Relaxed structures: Pm-3m RuAl(100) on Ia-3 Y2O3(110)

9 cells of RuAl(100) on 1 of Y2O3(110), with [013] along [1-1-1]; the film is strained by +2.6% and −3.3% in the plane and +0.6% along its normal. The learned potential PET-MAD placed the film on the substrate, for up to three pairs of terminations. DFT then relaxed up to 6 Å on each side of the interface, with the rest of the substrate held and the rest of the film rigid, and the same atoms of each slab alone.

The interface (36 Al, 60 O, 36 Ru and 40 Y atoms), relaxed in r2SCAN+rVV10:
172
Lattice="9.167 0 0 -3.0557 8.6428 0 0 0 43.2" pbc="T T F"
O 0.858 4.26 6.93
O 3.828 2.338 6.993
Y 4.315 0.217 7.119
O 6.652 5.924 7.148
O 2.449 6.985 7.191
Y 1.542 2.227 7.298
Y 4.61 6.529 7.325
O 2.268 0.02 7.537
O -0.659 1.963 7.5
Y -1.24 4.171 7.472
Y 1.724 5.346 8.639
O 5.252 0.819 8.938
O 4.039 5.229 8.916
Y -1.715 7.266 8.949
O 5.252 7.834 8.874
Y 4.409 2.998 9.029
O 2.087 3.108 9.216
O 6.603 3.384 9.171
O -0.465 5.402 9.172
Y 7.477 1.26 9.276
O -0.732 8.544 10.586
O 2.057 6.441 10.661
Y 4.379 6.633 10.706
Y 4.58 0.002 10.939
O -0.462 2.312 10.852
Y -1.515 4.332 10.924
O 6.586 6.342 10.987
O 6.852 0.077 11.248
Y 1.736 2.026 11.156
O 4.054 2.213 11.157
Y -1.329 7.422 12.546
O 6.584 3.242 12.625
O 4.05 5.587 12.633
O -0.473 5.26 12.706
Y 7.838 1.361 12.789
Y 1.726 5.683 12.789
O 2.061 3.468 12.871
O 0.861 7.841 12.944
O 0.862 0.806 12.953
Y 4.385 3.381 13.032
O 3.917 8.638 14.341
Y 7.441 4.462 14.417
O -2.329 6.713 14.422
O 3.783 1.839 14.579
Y 1.528 2.161 14.66
O -0.727 2.482 14.742
Y 4.583 6.482 14.66
O 2.329 6.251 14.898
Y 1.726 8.502 14.903
O 5.25 4.326 14.979
Y 7.838 0.94 16.288
O 0.994 0.853 16.449
O 2.194 3.515 16.367
O -0.862 5.123 16.376
Y 4.385 2.96 16.531
Y -1.726 7.282 16.531
O 0.473 7.704 16.614
O 5.638 1.08 16.695
O 5.117 7.377 16.687
Y 1.329 5.542 16.775
O 5.385 4.231 18.083
O 8.173 2.119 18.165
Y 1.329 2.301 18.159
O 2.583 6.624 18.321
Y 4.583 0 18.403
Y -1.528 4.321 18.403
O 3.529 2.018 18.484
Y 4.782 6.342 18.646
O -2.061 6.524 18.64
O 0.727 4.412 18.722
Y 4.792 3.102 20.034
O 0.989 1.242 20.094
O 0.465 7.549 20.109
O 5.63 0.93 20.204
Y 7.826 1.354 20.235
Y 1.742 5.681 20.268
O 3.919 5.115 20.433
O 5.114 7.775 20.372
O 6.981 3.54 20.46
Y -1.745 7.686 20.506
O 0.883 4.325 21.841
Y 4.346 0.101 21.894
O 3.754 2.373 21.878
Y 1.501 2.149 22.116
O 6.856 6.152 22.072
Y 4.609 6.419 22.195
O 2.382 6.828 22.202
O 8.426 1.933 22.302
O 2.168 0.021 22.453
Y -1.292 4.207 22.476
Y 1.796 5.263 23.725
O 5.159 0.804 23.848
O 4.03 5.034 23.833
Y 7.307 1.045 23.944
O 5.286 7.793 23.855
Y 4.34 2.889 23.969
Y -1.726 7.345 23.975
O 1.984 3.005 24.128
O -0.332 5.679 24.057
O 6.686 3.323 24.169
Ru 1.018 3.093 25.931
Ru 4.832 0.912 26.008
Ru 7.696 2.71 26.048
Ru 3.832 4.773 26.04
Ru 6.521 5.013 26.041
Ru 5.379 8.014 26.044
Ru 2.236 0.568 26.098
Ru 0.138 6.163 26.06
Ru 2.785 7.176 26.422
Al -1.797 7.143 27.419
Al 6.8 0.632 27.521
Al 0.247 1.276 27.498
Al 3.04 2.464 27.475
Al 5.614 3.282 27.542
Al 1.853 5.064 27.542
Al -0.745 4.408 27.623
Al 4.855 6.187 27.662
Al 0.762 8.069 27.654
Ru 2.804 7.164 28.913
Ru 2.082 0.468 29.023
Ru 4.83 1.366 28.984
Ru 7.571 2.417 29
Ru 1.097 3.241 29.007
Ru 3.806 4.309 29.009
Ru 5.512 8.128 29.041
Ru 6.574 5.229 29.07
Ru 0.089 6.205 29.079
Al 6.701 0.456 30.5
Al 0.237 1.394 30.542
Al 2.978 2.359 30.509
Al 5.678 3.309 30.507
Al 1.956 5.227 30.512
Al 4.666 6.207 30.528
Al -1.786 7.179 30.525
Al 0.932 8.133 30.529
Al -0.744 4.271 30.552
Ru 2.121 0.441 32.008
Ru 4.838 1.401 32.008
Ru 7.554 2.361 32.008
Ru 1.103 3.322 32.008
Ru 3.819 4.282 32.008
Ru 6.535 5.242 32.008
Ru 0.084 6.203 32.008
Ru 2.8 7.163 32.008
Ru 5.517 8.123 32.008
Al 6.705 0.442 33.465
Al 0.254 1.402 33.465
Al 2.97 2.362 33.465
Al 5.687 3.322 33.465
Al -0.764 4.283 33.465
Al 1.952 5.243 33.465
Al 4.668 6.203 33.465
Al -1.783 7.164 33.465
Al 0.933 8.124 33.465
Ru 2.121 0.441 35.02
Ru 4.838 1.401 35.02
Ru 7.554 2.361 35.02
Ru 1.103 3.322 35.02
Ru 3.819 4.282 35.02
Ru 6.535 5.242 35.02
Ru 0.084 6.202 35.02
Ru 2.8 7.163 35.02
Ru 5.517 8.123 35.02
Al 6.705 0.444 36.298
Al 0.254 1.404 36.298
Al 2.97 2.364 36.298
Al 5.686 3.325 36.298
Al -0.764 4.285 36.298
Al 1.952 5.245 36.298
Al 4.668 6.205 36.298
Al -1.783 7.166 36.298
Al 0.933 8.126 36.298

The strained slab of Pm-3m RuAl(100) alone (36 Al and 36 Ru atoms), relaxed in r2SCAN+rVV10:
72
Lattice="9.167 0 0 -3.0557 8.6428 0 0 0 24" pbc="T T F"
Ru 4.653 1.318 6.924
Ru 7.819 2.543 6.929
Ru 3.577 4.133 6.928
Ru 6.753 5.351 6.925
Ru 2.565 7.185 6.91
Ru 5.778 8.126 6.91
Ru 2.207 0.287 7.002
Ru 1.117 3.329 6.987
Ru 0.024 6.388 7
Al 6.747 0.467 8.18
Al 5.697 3.336 8.213
Al 4.654 6.203 8.18
Al 0.319 1.383 8.421
Al 1.912 5.286 8.42
Al 2.955 2.304 8.46
Al -0.718 4.367 8.46
Al -1.79 7.169 8.529
Al 0.967 8.148 8.529
Ru 4.897 1.443 9.819
Ru 7.559 2.368 9.773
Ru 3.84 4.305 9.774
Ru 6.505 5.228 9.818
Ru 2.87 7.179 9.811
Ru 5.474 8.135 9.812
Ru 2.135 0.441 9.919
Ru 1.117 3.335 9.868
Ru 0.098 6.231 9.918
Al 6.72 0.47 11.349
Al 0.241 1.416 11.338
Al 3.007 2.393 11.34
Al 5.7 3.336 11.339
Al -0.773 4.279 11.34
Al 1.991 5.256 11.338
Al 4.68 6.201 11.349
Al -1.81 7.162 11.351
Al 0.988 8.152 11.352
Ru 2.135 0.455 12.82
Ru 4.852 1.415 12.82
Ru 7.568 2.376 12.82
Ru 1.117 3.336 12.82
Ru 3.833 4.296 12.82
Ru 6.549 5.257 12.82
Ru 0.098 6.217 12.82
Ru 2.814 7.177 12.82
Ru 5.53 8.138 12.82
Al 6.719 0.456 14.277
Al 0.268 1.416 14.277
Al 2.984 2.377 14.277
Al 5.7 3.337 14.277
Al -0.75 4.297 14.277
Al 1.966 5.258 14.277
Al 4.682 6.218 14.277
Al -1.769 7.178 14.277
Al 0.947 8.139 14.277
Ru 2.135 0.455 15.833
Ru 4.851 1.415 15.833
Ru 7.568 2.376 15.833
Ru 1.117 3.336 15.833
Ru 3.833 4.296 15.833
Ru 6.549 5.257 15.833
Ru 0.098 6.217 15.833
Ru 2.814 7.177 15.833
Ru 5.53 8.137 15.833
Al 6.719 0.458 17.11
Al 0.268 1.418 17.11
Al 2.984 2.379 17.11
Al 5.7 3.339 17.11
Al -0.75 4.299 17.11
Al 1.966 5.26 17.11
Al 4.682 6.22 17.11
Al -1.769 7.18 17.11
Al 0.947 8.14 17.11

The interface (36 Al, 60 O, 36 Ru and 40 Y atoms), relaxed in r2SCAN+rVV10:
172
Lattice="9.167 0 0 -3.0557 8.6428 0 0 0 43.2" pbc="T T F"
O 5.155 0.825 6.998
Y 1.737 5.123 7.045
O 5.423 8.007 7.012
O 3.927 5.138 7.086
Y 4.38 2.929 7.246
O -0.431 5.522 7.208
O 2.05 3.072 7.332
Y -1.753 7.263 7.26
Y 7.308 1.183 7.419
O 6.492 3.27 7.394
Y 4.395 6.605 8.624
O -0.757 8.548 8.624
O 2.039 6.404 8.755
O -0.489 2.272 8.909
Y -1.496 4.283 8.875
Y 1.501 8.625 8.942
O 6.604 6.33 9.03
Y 1.686 2.013 9.227
O 6.793 0.095 9.277
O 4.019 2.173 9.27
Y -1.328 7.403 10.64
O 6.594 3.25 10.688
O 4.067 5.609 10.667
O -0.473 5.261 10.772
Y 7.82 1.367 10.851
O 2.052 3.471 10.938
Y 1.728 5.679 10.871
O 0.85 0.788 11.027
O 0.835 7.836 11.013
Y 4.398 3.394 11.092
O 3.917 8.638 12.401
Y 7.441 4.462 12.477
O -2.329 6.713 12.482
O 3.783 1.839 12.639
Y 1.528 2.161 12.72
Y 4.583 6.482 12.72
O -0.727 2.482 12.802
O 5.25 4.326 13.04
O 2.329 6.251 12.958
Y 1.726 8.502 12.963
Y 7.838 0.94 14.348
O 2.194 3.515 14.428
O -0.862 5.123 14.436
O 0.994 0.853 14.509
Y 4.385 2.96 14.591
Y -1.726 7.282 14.591
O 5.117 7.377 14.747
O 0.473 7.704 14.674
O 5.638 1.08 14.755
Y 1.329 5.542 14.835
O 5.385 4.231 16.143
O 8.173 2.119 16.225
Y 1.329 2.301 16.22
O 2.583 6.624 16.381
Y 4.583 0 16.463
O 3.529 2.018 16.544
Y -1.528 4.321 16.463
Y 4.782 6.342 16.706
O -2.061 6.524 16.701
O 0.727 4.412 16.782
Y 4.782 3.101 18.091
O 0.994 1.265 18.178
O 0.473 7.563 18.17
O 5.638 0.939 18.251
Y 7.838 1.361 18.334
Y 1.726 5.683 18.334
O 5.117 7.789 18.416
O 6.973 3.52 18.489
O 3.917 5.128 18.498
Y -1.726 7.703 18.577
O 0.869 4.321 19.884
Y 4.38 0.146 19.959
O 3.797 2.397 19.958
O 6.849 6.164 20.131
Y 1.543 2.164 20.165
Y 4.585 6.489 20.194
O 2.315 6.811 20.315
O 8.458 1.93 20.431
Y -1.315 4.181 20.434
O 2.194 0.004 20.577
O 5.246 0.84 21.896
Y 1.736 5.234 21.865
O 4.037 5.171 21.923
O 5.265 7.836 21.902
Y 4.416 3 22.082
O 6.62 3.371 22.14
Y -1.731 7.233 22.142
O 2.098 3.034 22.162
O -0.459 5.388 22.246
Y 7.46 1.234 22.342
Y 4.371 6.629 23.633
O -0.692 8.462 23.735
O -0.421 2.318 23.829
O 2.118 6.353 23.785
Y 1.547 8.551 23.806
Y -1.502 4.298 23.907
O 6.453 6.104 23.882
Y 1.707 1.887 23.957
O 6.82 0.042 24.103
O 4.036 2.257 24.201
Ru 2.55 5.556 25.825
Ru 3.181 3.166 25.922
Ru 5.753 2.724 25.967
Ru -0.151 2.767 26.006
Ru 6.09 5.909 25.967
Ru -0.37 8.294 25.951
Ru 6.179 0.016 26.087
Ru 8.864 0.065 26.084
Ru -0.065 5.829 26.168
Al 1.446 1.416 27.408
Al 7.412 4.25 27.364
Al 4.383 1.299 27.467
Al 1.318 4.191 27.524
Al 4.581 4.413 27.459
Al 4.412 7.114 27.515
Al 1.484 7.258 27.511
Al 7.441 1.495 27.566
Al -1.819 7.224 27.593
Ru 2.953 2.859 28.888
Ru -0.165 5.731 28.89
Ru 2.871 5.702 28.93
Ru -0.181 8.593 28.945
Ru 8.984 0.026 28.984
Ru -0.159 2.845 28.968
Ru 5.923 2.873 28.966
Ru 5.966 5.734 29.003
Ru 2.914 8.623 29.007
Al 1.398 1.431 30.445
Al 1.366 4.287 30.449
Al 1.361 7.158 30.447
Al 4.406 1.411 30.453
Al 7.468 1.436 30.485
Al 4.407 4.294 30.467
Al 7.501 4.295 30.451
Al -1.685 7.183 30.469
Al 4.417 7.167 30.457
Ru -0.161 2.856 31.945
Ru 2.895 2.856 31.945
Ru 5.951 2.856 31.945
Ru -0.161 5.736 31.945
Ru 2.895 5.736 31.945
Ru 5.951 5.736 31.945
Ru -0.161 8.617 31.945
Ru 2.895 8.617 31.945
Ru 5.951 8.617 31.945
Al 1.368 1.415 33.402
Al 4.424 1.415 33.402
Al 7.479 1.415 33.402
Al 1.368 4.296 33.402
Al 4.424 4.296 33.402
Al 7.479 4.296 33.402
Al -1.688 7.177 33.402
Al 1.368 7.177 33.402
Al 4.424 7.177 33.402
Ru -0.161 2.856 34.958
Ru 2.895 2.856 34.958
Ru 5.951 2.856 34.958
Ru -0.161 5.736 34.958
Ru 2.895 5.736 34.958
Ru 5.951 5.736 34.958
Ru -0.161 8.617 34.958
Ru 2.895 8.617 34.958
Ru 5.951 8.617 34.958
Al 1.37 1.416 36.235
Al 4.426 1.416 36.235
Al 7.481 1.416 36.235
Al 1.37 4.297 36.235
Al 4.426 4.297 36.235
Al 7.481 4.297 36.235
Al -1.686 7.178 36.235
Al 1.37 7.178 36.235
Al 4.426 7.178 36.235

The interface (36 Al, 60 O, 36 Ru and 40 Y atoms), relaxed in r2SCAN+rVV10:
172
Lattice="9.167 0 0 -3.0557 8.6428 0 0 0 43.2" pbc="T T F"
O 5.155 0.825 6.883
Y 1.737 5.123 6.93
O 5.423 8.007 6.896
O 3.927 5.138 6.97
Y 4.38 2.929 7.131
O -0.431 5.522 7.092
Y -1.753 7.263 7.144
O 2.05 3.072 7.216
Y 7.308 1.183 7.304
O 6.492 3.27 7.278
Y 4.395 6.605 8.508
O -0.757 8.548 8.508
O 2.039 6.404 8.639
O -0.489 2.272 8.793
Y -1.496 4.283 8.759
Y 1.501 8.625 8.826
O 6.604 6.33 8.915
Y 1.686 2.013 9.111
O 6.793 0.095 9.162
O 4.019 2.173 9.154
Y -1.328 7.403 10.525
O 6.594 3.25 10.572
O 4.067 5.609 10.552
Y 7.82 1.367 10.736
O -0.473 5.261 10.656
O 2.052 3.471 10.822
Y 1.728 5.679 10.755
O 0.85 0.788 10.911
O 0.835 7.836 10.898
Y 4.398 3.394 10.976
O 3.917 8.638 12.285
Y 7.441 4.462 12.361
O -2.329 6.713 12.367
O 3.783 1.839 12.523
Y 1.528 2.161 12.605
Y 4.583 6.482 12.605
O -0.727 2.482 12.686
O 2.329 6.251 12.843
Y 1.726 8.502 12.848
O 5.25 4.326 12.924
Y 7.838 0.94 14.233
O 2.194 3.515 14.312
O -0.862 5.123 14.32
O 0.994 0.853 14.393
Y 4.385 2.96 14.476
Y -1.726 7.282 14.476
O 5.638 1.08 14.64
O 5.117 7.377 14.631
O 0.473 7.704 14.558
Y 1.329 5.542 14.719
O 5.385 4.231 16.028
O 8.173 2.119 16.109
Y 1.329 2.301 16.104
Y 4.583 0 16.347
Y -1.528 4.321 16.347
O 2.583 6.624 16.266
O 3.529 2.018 16.428
Y 4.782 6.342 16.59
O -2.061 6.524 16.585
O 0.727 4.412 16.666
Y 4.782 3.101 17.975
O 5.638 0.939 18.136
O 0.994 1.265 18.063
O 0.473 7.563 18.054
Y 7.838 1.361 18.218
Y 1.726 5.683 18.218
O 5.117 7.789 18.301
O 6.973 3.52 18.374
O 3.917 5.128 18.382
Y -1.726 7.703 18.462
O 0.827 4.308 19.739
Y 4.391 0.151 19.849
O 3.798 2.394 19.868
O 6.823 6.156 20.02
Y 1.535 2.155 20.061
Y 4.578 6.502 20.077
O 2.34 6.819 20.136
Y -1.332 4.16 20.32
O 8.433 1.905 20.391
O -0.876 8.623 20.393
Y 1.754 5.264 21.68
O 5.305 0.873 21.817
O 4.085 5.176 21.82
O 5.259 7.845 21.915
Y 4.404 3.013 21.998
O 2.057 3.054 22.048
Y -1.73 7.267 21.968
O 6.664 3.373 22.142
O -0.467 5.421 22.099
Y 7.463 1.25 22.368
O 2.14 6.59 23.302
O -0.676 8.591 23.288
Y 4.329 6.647 23.566
Y 1.494 8.572 23.686
Y -1.379 4.369 23.763
Y 1.755 1.876 23.872
O -0.383 2.393 24.015
O 3.888 2.381 24.097
O 6.398 5.994 24.098
O 6.722 0.094 24.213
Al 3.62 2.778 25.933
Al -0.058 2.684 26.016
Al 6.314 5.793 25.998
Al 6.521 0.008 26.067
Al 0.307 5.738 26.215
Al 6.329 2.756 26.316
Al 3.221 5.627 26.278
Al -2.832 8.548 26.323
Al 0.149 8.481 26.353
Ru 1.752 1.445 27.224
Ru 1.739 4.13 27.328
Ru -1.322 4.289 27.301
Ru 4.797 7.102 27.406
Ru 4.833 1.3 27.47
Ru 4.824 4.253 27.462
Ru 1.793 7.153 27.483
Ru 7.862 1.356 27.614
Ru -1.323 7.082 27.578
Al 0.219 2.825 28.985
Al 3.306 2.787 28.959
Al 6.318 2.817 29.04
Al 0.286 5.636 28.985
Al 3.248 5.65 29.006
Al 6.307 5.658 29.014
Al 3.293 8.537 29.047
Al -2.81 8.555 29.05
Al 0.196 8.57 29.043
Ru 1.752 1.373 30.472
Ru 4.8 1.35 30.501
Ru 7.872 1.361 30.52
Ru -1.297 4.243 30.475
Ru 1.757 4.212 30.472
Ru 4.798 4.233 30.498
Ru -1.298 7.097 30.506
Ru 1.749 7.111 30.498
Ru 4.805 7.104 30.496
Al 0.224 2.791 31.969
Al 3.28 2.791 31.969
Al 6.336 2.791 31.969
Al 0.224 5.672 31.969
Al 3.28 5.672 31.969
Al 6.336 5.672 31.969
Al -2.831 8.553 31.969
Al 0.224 8.553 31.969
Al 3.28 8.553 31.969
Ru 1.752 1.352 33.464
Ru 4.808 1.352 33.464
Ru 7.864 1.352 33.464
Ru -1.303 4.233 33.464
Ru 1.752 4.233 33.464
Ru 4.808 4.233 33.464
Ru -1.303 7.114 33.464
Ru 1.752 7.114 33.464
Ru 4.808 7.114 33.464
Al 0.225 2.792 34.938
Al 3.281 2.792 34.938
Al 6.336 2.792 34.938
Al 0.225 5.673 34.938
Al 3.281 5.673 34.938
Al 6.336 5.673 34.938
Al -2.83 8.554 34.938
Al 0.225 8.554 34.938
Al 3.281 8.554 34.938
Ru 1.753 1.352 36.343
Ru 4.809 1.352 36.343
Ru 7.864 1.352 36.343
Ru -1.303 4.233 36.343
Ru 1.753 4.233 36.343
Ru 4.809 4.233 36.343
Ru -1.303 7.114 36.343
Ru 1.753 7.114 36.343
Ru 4.809 7.114 36.343

The strained slab of Pm-3m RuAl(100) alone (36 Al and 36 Ru atoms), relaxed in r2SCAN+rVV10:
72
Lattice="9.167 0 0 -3.0557 8.6428 0 0 0 24" pbc="T T F"
Al 0.218 2.805 6.942
Al 3.273 2.805 6.942
Al 6.329 2.805 6.942
Al 0.218 5.686 6.942
Al 3.273 5.686 6.942
Al 6.329 5.686 6.942
Al -2.838 8.567 6.942
Al 0.218 8.567 6.942
Al 3.273 8.567 6.942
Ru 1.745 1.365 8.177
Ru 4.801 1.365 8.177
Ru 7.857 1.365 8.177
Ru -1.31 4.246 8.177
Ru 1.745 4.246 8.177
Ru 4.801 4.246 8.177
Ru -1.31 7.127 8.177
Ru 1.745 7.127 8.177
Ru 4.801 7.127 8.177
Al 0.217 2.805 9.742
Al 3.273 2.805 9.742
Al 6.329 2.805 9.742
Al 0.218 5.686 9.742
Al 3.273 5.686 9.742
Al 6.329 5.686 9.742
Al -2.838 8.567 9.742
Al 0.218 8.567 9.742
Al 3.273 8.567 9.742
Ru 1.745 1.365 11.223
Ru 4.801 1.365 11.223
Ru 7.857 1.365 11.223
Ru -1.31 4.246 11.223
Ru 1.745 4.246 11.223
Ru 4.801 4.246 11.223
Ru -1.31 7.127 11.223
Ru 1.745 7.127 11.223
Ru 4.801 7.127 11.223
Al 0.217 2.805 12.699
Al 3.273 2.805 12.699
Al 6.329 2.805 12.699
Al 0.218 5.686 12.699
Al 3.273 5.686 12.699
Al 6.329 5.686 12.699
Al -2.838 8.567 12.699
Al 0.218 8.567 12.699
Al 3.273 8.567 12.699
Ru 1.745 1.366 14.194
Ru 4.801 1.366 14.194
Ru 7.857 1.366 14.194
Ru -1.31 4.247 14.194
Ru 1.745 4.247 14.194
Ru 4.801 4.247 14.194
Ru -1.31 7.128 14.194
Ru 1.745 7.128 14.194
Ru 4.801 7.128 14.194
Al 0.218 2.807 15.668
Al 3.274 2.807 15.668
Al 6.33 2.807 15.668
Al 0.218 5.688 15.668
Al 3.274 5.688 15.668
Al 6.33 5.688 15.668
Al -2.837 8.568 15.668
Al 0.218 8.568 15.668
Al 3.274 8.568 15.668
Ru 1.746 1.367 17.072
Ru 4.802 1.367 17.072
Ru 7.858 1.367 17.072
Ru -1.31 4.247 17.072
Ru 1.746 4.247 17.072
Ru 4.802 4.247 17.072
Ru -1.31 7.128 17.072
Ru 1.746 7.128 17.072
Ru 4.802 7.128 17.072
